Relaxed surfaces of Na3NiHfV3O12 (Ia-3)

Miller indices refer to the conventional cell with roughly a = 12.4 Å. A slab's termination, or an adsorbate's site, needn't be the most stable one. Unless it was free, the lattice is the bulk crystal's, which may come from another functional.

A (100) slab with O2H added as an adsorbate (1 H, 8 Hf, 24 Na, 8 Ni, 98 O and 24 V atoms, net moment 15 μB), relaxed in r2SCAN with the first 44 atoms held:
163
Lattice="12.4922 0 0 0 12.4922 0 0 0 28.1944" pbc="T T F"
O 11.903 1.931 6.223
O 0.594 4.291 6.21
O 6.837 8.195 6.212
O 5.655 10.555 6.22
V -0.001 3.118 7.134
V 6.246 9.372 7.134
Na 6.246 3.125 7.326
Na 0 9.365 7.326
O 5.617 0.822 7.68
O 6.874 5.426 7.679
O 0.628 7.065 7.679
O 11.863 11.669 7.68
O 9.783 1.212 8.217
O 2.708 5.033 8.216
O 8.954 7.459 8.216
O 3.537 11.28 8.218
O 1.319 2.446 8.288
O 11.168 3.801 8.277
O 4.924 8.692 8.281
O 7.567 10.047 8.284
Na 1.476 0.016 8.792
V 4.706 0.021 8.794
V 7.787 6.225 8.794
Na 11.015 6.229 8.787
V 1.541 6.267 8.794
Na 4.77 6.262 8.788
Na 7.722 12.477 8.789
V 10.952 12.471 8.793
Hf 9.466 3.072 8.912
Hf 3.024 3.175 8.912
Hf 9.271 9.318 8.912
Hf 3.221 9.421 8.911
O 7.459 2.51 9.308
O 5.033 3.736 9.308
O 11.279 8.757 9.308
O 1.213 9.982 9.308
O 3.616 1.213 9.427
O 8.876 5.033 9.427
O 2.63 7.459 9.427
O 9.862 11.279 9.427
O 11.982 0.579 10.03
O 0.511 5.667 10.03
O 6.757 6.825 10.03
O 5.735 11.913 10.03
Na 0.001 3.124 10.381
V 6.246 3.123 10.404
V 0 9.368 10.405
Na 6.247 9.369 10.359
O 3.773 9.827 10.749
O 10.017 2.669 10.753
O 2.473 3.578 10.752
O 8.726 8.913 10.752
O 8.167 0.525 11.371
O 5.666 1.911 11.43
O 6.829 4.335 11.429
O 4.324 5.719 11.378
O 10.576 6.77 11.382
O 0.584 8.159 11.432
O 11.906 10.58 11.429
O 1.918 11.972 11.381
Ni 6.246 0.004 11.892
Na 3.147 1.518 11.933
Na 9.343 4.733 11.928
Ni 6.248 6.241 11.891
Ni 0.008 6.251 11.905
Na 3.094 7.759 11.931
Na 9.396 10.976 11.935
Ni 12.481 12.486 11.901
V 9.369 1.529 11.967
V 3.119 4.715 11.972
V 9.369 7.773 11.97
V 3.13 10.971 11.962
O 5.678 8.154 12.437
O 6.827 10.585 12.435
O 10.574 0.511 12.547
O 0.547 1.9 12.469
O 11.933 4.346 12.469
O 8.155 6.757 12.534
O 4.341 11.987 12.534
O 1.913 5.735 12.551
O 8.756 2.618 13.174
O 3.725 3.621 13.172
O 9.966 8.859 13.185
O 2.534 9.882 13.174
Na 6.235 3.125 13.429
V 6.252 9.37 13.442
Na 12.491 9.371 13.434
V 12.487 3.123 13.481
O 6.782 0.552 13.802
O 5.722 5.681 13.797
O 11.959 6.827 13.818
O 0.507 11.9 13.807
O 2.622 1.212 14.412
O 9.844 5.023 14.413
O 3.627 7.477 14.451
O 8.896 11.262 14.454
O 11.257 2.545 14.6
O 1.229 3.703 14.59
O 7.463 8.77 14.569
O 5.034 9.977 14.557
Na 7.782 6.272 14.936
V 1.503 0.016 15.013
Na 10.939 0.04 14.987
Na 1.55 6.214 15.006
V 10.965 6.217 15.022
V 4.738 6.262 15.023
Na 4.702 12.468 14.97
V 7.764 12.462 15.027
Hf 3.119 3.095 15.144
Hf 9.358 3.139 15.128
Hf 3.152 9.38 15.127
Hf 9.351 9.358 15.149
O 5.055 2.419 15.507
O 7.423 3.802 15.529
O 1.22 8.71 15.497
O 8.825 1.204 15.646
O 3.666 5.036 15.624
O 11.293 9.961 15.572
O 2.579 11.297 15.647
O 9.875 7.42 15.658
O 0.43 0.619 16.199
O 12.032 5.588 16.194
O 5.819 6.863 16.212
O 6.687 11.846 16.205
V 6.228 3.11 16.604
V 0.02 9.283 16.613
Na 6.247 9.371 16.577
Na 0.064 3.162 16.681
O 2.587 2.589 17.013
O 9.872 3.64 17.023
O 3.742 8.955 17.024
O 8.78 9.818 17.032
O 6.89 1.938 17.61
O 5.538 4.265 17.607
O 1.847 6.751 17.648
O 11.928 8.021 17.587
O 0.614 10.479 17.625
O 10.594 12.107 17.84
Ni 6.28 0.155 17.947
O 4.363 0.322 17.881
Ni 0.031 12.286 17.928
O 8.081 5.82 17.971
Ni 6.152 6.038 17.953
Ni 0.041 6.288 17.99
V 3.188 7.727 18.243
V 3.034 1.399 18.31
V 9.462 4.811 18.319
V 9.279 11.032 18.3
Na 9.062 1.668 18.421
Na 9.737 7.945 18.443
Na 2.801 10.814 18.427
Na 3.277 4.513 18.503
O 1.673 0.409 18.703
O 0.807 4.794 18.722
O 10.822 5.858 18.673
O 4.495 6.69 18.677
O 7.921 12.008 18.724
O 12.449 3.693 18.974
O 2.744 8.637 19.499
O 9.723 10.075 19.525
O 3.441 2.348 19.55
O 9.195 3.83 19.581
H 11.815 4.044 19.625

A (100) slab (8 Hf, 24 Na, 8 Ni, 96 O and 24 V atoms, net moment 16 μB), relaxed in r2SCAN with the first 44 atoms held:
160
Lattice="12.4922 0 0 0 12.4922 0 0 0 28.1944" pbc="T T F"
O 11.903 1.931 6.223
O 0.594 4.291 6.21
O 6.837 8.195 6.212
O 5.655 10.555 6.22
V -0.001 3.118 7.134
V 6.246 9.372 7.134
Na 6.246 3.125 7.326
Na 0 9.365 7.326
O 5.617 0.822 7.68
O 6.874 5.426 7.679
O 0.628 7.065 7.679
O 11.863 11.669 7.68
O 9.783 1.212 8.217
O 2.708 5.033 8.216
O 8.954 7.459 8.216
O 3.537 11.28 8.218
O 1.319 2.446 8.288
O 11.168 3.801 8.277
O 4.924 8.692 8.281
O 7.567 10.047 8.284
Na 1.476 0.016 8.792
V 4.706 0.021 8.794
V 7.787 6.225 8.794
Na 11.015 6.229 8.787
V 1.541 6.267 8.794
Na 4.77 6.262 8.788
Na 7.722 12.477 8.789
V 10.952 12.471 8.793
Hf 9.466 3.072 8.912
Hf 3.024 3.175 8.912
Hf 9.271 9.318 8.912
Hf 3.221 9.421 8.911
O 7.459 2.51 9.308
O 5.033 3.736 9.308
O 11.279 8.757 9.308
O 1.213 9.982 9.308
O 3.616 1.213 9.427
O 8.876 5.033 9.427
O 2.63 7.459 9.427
O 9.862 11.279 9.427
O 11.982 0.579 10.03
O 0.511 5.667 10.03
O 6.757 6.825 10.03
O 5.735 11.913 10.03
Na 0 3.122 10.365
V 6.246 3.123 10.404
V 0 9.369 10.404
Na 6.246 9.369 10.365
O 10.016 2.668 10.752
O 2.479 3.58 10.753
O 8.723 8.912 10.753
O 3.769 9.825 10.752
O 8.163 0.527 11.379
O 5.661 1.913 11.43
O 6.831 4.334 11.43
O 4.33 5.721 11.379
O 10.576 6.772 11.379
O 0.585 8.159 11.43
O 11.908 10.58 11.43
O 1.917 11.967 11.379
Ni 6.239 0.005 11.895
Na 3.145 1.517 11.933
Na 9.351 4.73 11.934
Ni 6.254 6.241 11.895
Ni 0.008 6.252 11.896
Na 3.103 7.763 11.935
Na 9.39 10.977 11.934
Ni 12.486 12.487 11.895
V 9.371 1.528 11.97
V 3.123 4.72 11.97
V 9.369 7.773 11.97
V 3.125 10.965 11.969
O 0.565 1.904 12.443
O 11.928 4.343 12.444
O 5.683 8.15 12.443
O 6.812 10.589 12.443
O 10.579 0.507 12.541
O 1.914 5.741 12.541
O 8.161 6.751 12.541
O 4.333 11.986 12.54
O 8.771 2.616 13.181
O 3.724 3.633 13.181
O 9.969 8.861 13.18
O 2.524 9.878 13.18
Na 6.246 3.124 13.433
Na 0.001 9.371 13.433
V 0 3.124 13.451
V 6.247 9.369 13.451
O 6.768 0.57 13.805
O 5.725 5.678 13.806
O 11.972 6.816 13.806
O 0.522 11.924 13.805
O 2.627 1.229 14.44
O 9.87 5.018 14.443
O 3.622 7.475 14.442
O 8.871 11.265 14.442
O 11.269 2.53 14.568
O 1.224 3.716 14.567
O 7.471 8.777 14.567
O 5.024 9.962 14.567
V 1.504 0.029 15.025
Na 10.936 0.028 14.956
Na 1.558 6.221 14.956
V 10.992 6.219 15.027
V 4.744 6.275 15.026
Na 7.803 6.273 14.956
Na 4.69 12.467 14.955
V 7.748 12.466 15.026
Hf 3.114 3.122 15.147
Hf 9.379 3.125 15.148
Hf 3.134 9.369 15.147
Hf 9.36 9.372 15.147
O 5.045 2.455 15.533
O 7.45 3.795 15.533
O 1.204 8.701 15.532
O 11.29 10.04 15.532
O 8.823 1.193 15.645
O 3.669 5.055 15.645
O 9.917 7.439 15.646
O 2.578 11.301 15.645
O 0.419 0.639 16.203
O 12.078 5.61 16.204
O 5.83 6.885 16.203
O 6.662 11.857 16.203
Na 0.001 3.124 16.579
V 6.247 3.125 16.611
V 0.001 9.371 16.61
Na 6.248 9.371 16.578
O 2.53 2.673 17.026
O 9.963 3.574 17.027
O 3.716 8.92 17.026
O 8.776 9.821 17.025
O 6.885 1.939 17.613
O 5.61 4.31 17.614
O 11.855 8.185 17.612
O 0.638 10.555 17.612
Ni 6.246 0.167 17.943
O 4.325 0.391 17.893
O 8.168 5.859 17.891
Ni 6.247 6.083 17.943
Ni 0 6.413 17.943
O 1.922 6.637 17.892
O 10.571 12.104 17.89
Ni 0.002 12.328 17.941
V 3 1.473 18.317
V 9.492 4.777 18.316
V 3.247 7.72 18.317
V 9.247 11.022 18.316
Na 9.037 1.652 18.463
Na 3.456 4.596 18.461
Na 9.702 7.899 18.461
Na 2.792 10.843 18.462
O 1.629 0.504 18.719
O 10.862 5.748 18.72
O 4.617 6.749 18.719
O 7.877 11.992 18.719
O 3.409 2.442 19.544
O 9.083 3.809 19.544
O 2.837 8.688 19.544
O 9.656 10.053 19.543
